Relaxed structures from a DFT study of the etch step *WCl + *Cl → WCl2(g) (the W is an adatom, and takes Cl from the terrace) on W(110) with 0.9 Cl per nm² on its terrace

They can include metastable forms and reference structures, such as a clean host or a free molecule. Learned potentials proposed many of the starting structures, and made any amorphous part.

A slab (2 Cl and 65 W atoms), relaxed in r2SCAN+rVV10 with the first 32 atoms held:
67
Lattice="10.9511 0 0 -3.6504 10.3248 0 0 0 22.5" pbc="T T F"
W 0.913 1.291 6
W 3.65 1.291 6
W 6.388 1.291 6
W 9.126 1.291 6
W 0 3.872 6
W 2.738 3.872 6
W 5.475 3.872 6
W 8.213 3.872 6
W -0.913 6.453 6
W 1.825 6.453 6
W 4.563 6.453 6
W 7.301 6.453 6
W -1.825 9.034 6
W 0.913 9.034 6
W 3.65 9.034 6
W 6.388 9.034 6
W 0 0 8.235
W 2.738 0 8.235
W 5.476 0 8.235
W 8.213 0 8.235
W -0.913 2.581 8.235
W 1.825 2.581 8.235
W 4.563 2.581 8.235
W 7.301 2.581 8.235
W -1.825 5.162 8.235
W 0.913 5.162 8.235
W 3.65 5.162 8.235
W 6.388 5.162 8.235
W -2.738 7.744 8.235
W 0 7.744 8.235
W 2.738 7.744 8.235
W 5.475 7.744 8.235
W 3.64 1.264 10.44
W 7.316 6.476 10.441
W 0.904 1.294 10.483
W 6.385 1.286 10.484
W 9.114 1.309 10.476
W -0.003 3.874 10.478
W 2.737 3.863 10.482
W 5.468 3.879 10.462
W 8.213 3.881 10.478
W 1.834 6.44 10.481
W -0.904 6.45 10.474
W 4.567 6.457 10.498
W -1.825 9.032 10.474
W 0.92 9.021 10.475
W 3.65 9.034 10.497
W 6.377 9.047 10.49
W 0.012 0.005 12.636
W 2.739 -0.001 12.611
W 5.446 0.03 12.65
W 1.787 2.587 12.632
W 4.546 2.563 12.642
W 10.013 2.568 12.645
W -1.81 5.147 12.645
W 0.897 5.163 12.633
W 6.406 5.175 12.644
W -2.739 7.744 12.611
W 0.017 7.748 12.636
W 8.205 0.053 12.688
W 7.288 2.578 12.731
W 5.536 7.739 12.658
W 2.702 7.768 12.663
W 3.635 5.141 12.806
W 5.343 3.96 14.498
Cl 4.208 8.644 14.553
Cl 3.504 5.251 15.399

A slab (2 Cl and 65 W atoms), relaxed in r2SCAN+rVV10 with the first 32 atoms held:
67
Lattice="10.9511 0 0 -3.6504 10.3248 0 0 0 22.5" pbc="T T F"
W 0.913 1.291 6
W 3.65 1.291 6
W 6.388 1.291 6
W 9.126 1.291 6
W 0 3.872 6
W 2.738 3.872 6
W 5.475 3.872 6
W 8.213 3.872 6
W -0.913 6.453 6
W 1.825 6.453 6
W 4.563 6.453 6
W 7.301 6.453 6
W -1.825 9.034 6
W 0.913 9.034 6
W 3.65 9.034 6
W 6.388 9.034 6
W 0 0 8.235
W 2.738 0 8.235
W 5.476 0 8.235
W 8.213 0 8.235
W -0.913 2.581 8.235
W 1.825 2.581 8.235
W 4.563 2.581 8.235
W 7.301 2.581 8.235
W -1.825 5.162 8.235
W 0.913 5.162 8.235
W 3.65 5.162 8.235
W 6.388 5.162 8.235
W -2.738 7.744 8.235
W 0 7.744 8.235
W 2.738 7.744 8.235
W 5.475 7.744 8.235
W 3.634 1.268 10.443
W 7.316 6.474 10.445
W 0.898 1.297 10.485
W 6.39 1.283 10.49
W 9.112 1.3 10.5
W 0.011 3.877 10.467
W 2.736 3.861 10.476
W 5.475 3.872 10.466
W 8.221 3.873 10.491
W 1.84 6.442 10.487
W -0.903 6.452 10.479
W 4.572 6.459 10.475
W -1.828 9.036 10.48
W 0.917 9.025 10.478
W 3.649 9.023 10.466
W 6.377 9.046 10.484
W 2.741 0.002 12.615
W 4.528 2.526 12.633
W 1.787 2.587 12.649
W -1.794 5.168 12.636
W 0.921 5.157 12.641
W 6.428 5.214 12.635
W 0.012 7.735 12.64
W 2.747 7.738 12.641
W 8.212 7.741 12.616
W 5.458 7.78 12.647
W -3.604 10.293 12.643
W 1.831 10.293 12.636
W -0.906 2.585 12.681
W 4.562 10.319 12.681
W 7.205 2.65 12.782
W 3.689 5.136 12.754
W 5.351 3.95 14.521
Cl 8.621 1.648 14.582
Cl 5.183 3.992 16.795

A slab (2 Cl and 65 W atoms), relaxed in r2SCAN+rVV10 with the first 32 atoms held:
67
Lattice="10.9511 0 0 -3.6504 10.3248 0 0 0 22.5" pbc="T T F"
W 0.913 1.291 6
W 3.65 1.291 6
W 6.388 1.291 6
W 9.126 1.291 6
W 0 3.872 6
W 2.738 3.872 6
W 5.475 3.872 6
W 8.213 3.872 6
W -0.913 6.453 6
W 1.825 6.453 6
W 4.563 6.453 6
W 7.301 6.453 6
W -1.825 9.034 6
W 0.913 9.034 6
W 3.65 9.034 6
W 6.388 9.034 6
W 0 0 8.235
W 2.738 0 8.235
W 5.476 0 8.235
W 8.213 0 8.235
W -0.913 2.581 8.235
W 1.825 2.581 8.235
W 4.563 2.581 8.235
W 7.301 2.581 8.235
W -1.825 5.162 8.235
W 0.913 5.162 8.235
W 3.65 5.162 8.235
W 6.388 5.162 8.235
W -2.738 7.744 8.235
W 0 7.744 8.235
W 2.738 7.744 8.235
W 5.475 7.744 8.235
W 2.72 3.844 10.447
W 6.403 9.064 10.445
W 0.912 1.289 10.475
W 3.661 1.274 10.483
W 6.389 1.29 10.496
W 9.114 1.306 10.488
W -0.012 3.875 10.481
W 5.471 3.866 10.483
W 8.196 3.894 10.481
W 1.82 6.443 10.478
W -0.915 6.453 10.479
W 4.563 6.455 10.457
W 7.302 6.465 10.478
W -1.815 9.031 10.479
W 0.92 9.02 10.478
W 3.654 9.045 10.49
W 0 0.012 12.614
W 2.754 0 12.641
W -0.906 2.589 12.631
W 1.818 2.576 12.616
W 4.531 2.589 12.647
W 3.606 5.111 12.628
W 0.871 5.179 12.648
W 9.097 5.155 12.642
W -2.705 7.739 12.644
W 0.019 7.75 12.641
W 5.513 7.792 12.626
W 8.259 0.003 12.667
W 7.282 2.627 12.685
W 2.778 7.684 12.74
W 1.804 10.305 12.685
W 6.327 5.195 12.754
W 4.553 6.464 14.512
Cl 6.928 0.903 14.569
Cl 4.579 6.522 16.794

A molecule (2 Cl and 1 W atoms, net moment 4 μB), relaxed in r2SCAN+rVV10:
3
pbc="F F F"
W -0.264 -0.395 0.23
Cl 1.874 -0.994 -0.157
Cl -1.61 1.389 -0.073

A slab (2 Cl and 65 W atoms), relaxed in r2SCAN+rVV10 with the first 32 atoms held:
67
Lattice="10.9511 0 0 -3.6504 10.3248 0 0 0 22.5" pbc="T T F"
W 0.913 1.291 6
W 3.65 1.291 6
W 6.388 1.291 6
W 9.126 1.291 6
W 0 3.872 6
W 2.738 3.872 6
W 5.475 3.872 6
W 8.213 3.872 6
W -0.913 6.453 6
W 1.825 6.453 6
W 4.563 6.453 6
W 7.301 6.453 6
W -1.825 9.034 6
W 0.913 9.034 6
W 3.65 9.034 6
W 6.388 9.034 6
W 0 0 8.235
W 2.738 0 8.235
W 5.476 0 8.235
W 8.213 0 8.235
W -0.913 2.581 8.235
W 1.825 2.581 8.235
W 4.563 2.581 8.235
W 7.301 2.581 8.235
W -1.825 5.162 8.235
W 0.913 5.162 8.235
W 3.65 5.162 8.235
W 6.388 5.162 8.235
W -2.738 7.744 8.235
W 0 7.744 8.235
W 2.738 7.744 8.235
W 5.475 7.744 8.235
W -0.014 3.851 10.444
W 3.665 9.055 10.444
W 0.917 1.287 10.479
W 3.651 1.291 10.476
W 6.384 1.294 10.479
W 9.126 1.291 10.484
W 2.73 3.875 10.485
W 5.466 3.879 10.481
W 8.209 3.875 10.479
W -0.906 6.446 10.485
W 1.825 6.453 10.476
W 4.557 6.46 10.485
W 7.301 6.453 10.476
W -1.815 9.027 10.481
W 0.921 9.03 10.485
W 6.393 9.031 10.479
W 2.738 0 12.632
W 5.474 0.017 12.636
W 8.213 0 12.621
W -0.912 2.582 12.621
W 1.827 2.563 12.636
W 4.563 2.58 12.633
W 7.299 2.583 12.645
W 6.389 5.163 12.632
W 9.11 5.158 12.636
W -2.738 7.743 12.632
W 5.492 7.748 12.636
W -3.648 10.323 12.645
W 0.901 5.145 12.669
W 2.75 7.76 12.668
W 3.668 5.15 12.752
W -0.018 7.756 12.752
W 1.825 6.454 14.621
Cl 3.64 5.17 15.348
Cl 0.009 7.736 15.347

A slab (2 Cl and 65 W atoms), relaxed in r2SCAN+rVV10 with the first 32 atoms held:
67
Lattice="10.9511 0 0 -3.6504 10.3248 0 0 0 22.5" pbc="T T F"
W 0.913 1.291 6
W 3.65 1.291 6
W 6.388 1.291 6
W 9.126 1.291 6
W 0 3.872 6
W 2.738 3.872 6
W 5.475 3.872 6
W 8.213 3.872 6
W -0.913 6.453 6
W 1.825 6.453 6
W 4.563 6.453 6
W 7.301 6.453 6
W -1.825 9.034 6
W 0.913 9.034 6
W 3.65 9.034 6
W 6.388 9.034 6
W 0 0 8.235
W 2.738 0 8.235
W 5.476 0 8.235
W 8.213 0 8.235
W -0.913 2.581 8.235
W 1.825 2.581 8.235
W 4.563 2.581 8.235
W 7.301 2.581 8.235
W -1.825 5.162 8.235
W 0.913 5.162 8.235
W 3.65 5.162 8.235
W 6.388 5.162 8.235
W -2.738 7.744 8.235
W 0 7.744 8.235
W 2.738 7.744 8.235
W 5.475 7.744 8.235
W 2.725 3.846 10.449
W 7.314 6.479 10.448
W 0.905 1.284 10.484
W 3.655 1.286 10.485
W 6.379 1.297 10.49
W 9.121 1.288 10.478
W -0.006 3.874 10.471
W 5.452 3.862 10.474
W 8.21 3.869 10.475
W -0.907 6.451 10.47
W 1.828 6.456 10.475
W 4.587 6.463 10.475
W -1.818 9.041 10.484
W 0.918 9.037 10.478
W 3.66 9.028 10.49
W 6.384 9.039 10.485
W 2.743 0.005 12.637
W 8.209 0.002 12.64
W -0.914 2.583 12.645
W 1.816 2.586 12.611
W 7.344 2.579 12.649
W 3.574 5.166 12.636
W 6.465 5.159 12.635
W -2.727 7.738 12.611
W 0.002 7.742 12.645
W 2.695 7.746 12.649
W 1.829 10.323 12.64
W 7.295 10.32 12.637
W -1.787 5.16 12.652
W 0.875 5.165 12.652
W 4.575 2.61 12.762
W 5.463 7.716 12.762
W 5.02 5.162 14.626
Cl 4.797 2.921 15.344
Cl 5.247 7.402 15.345
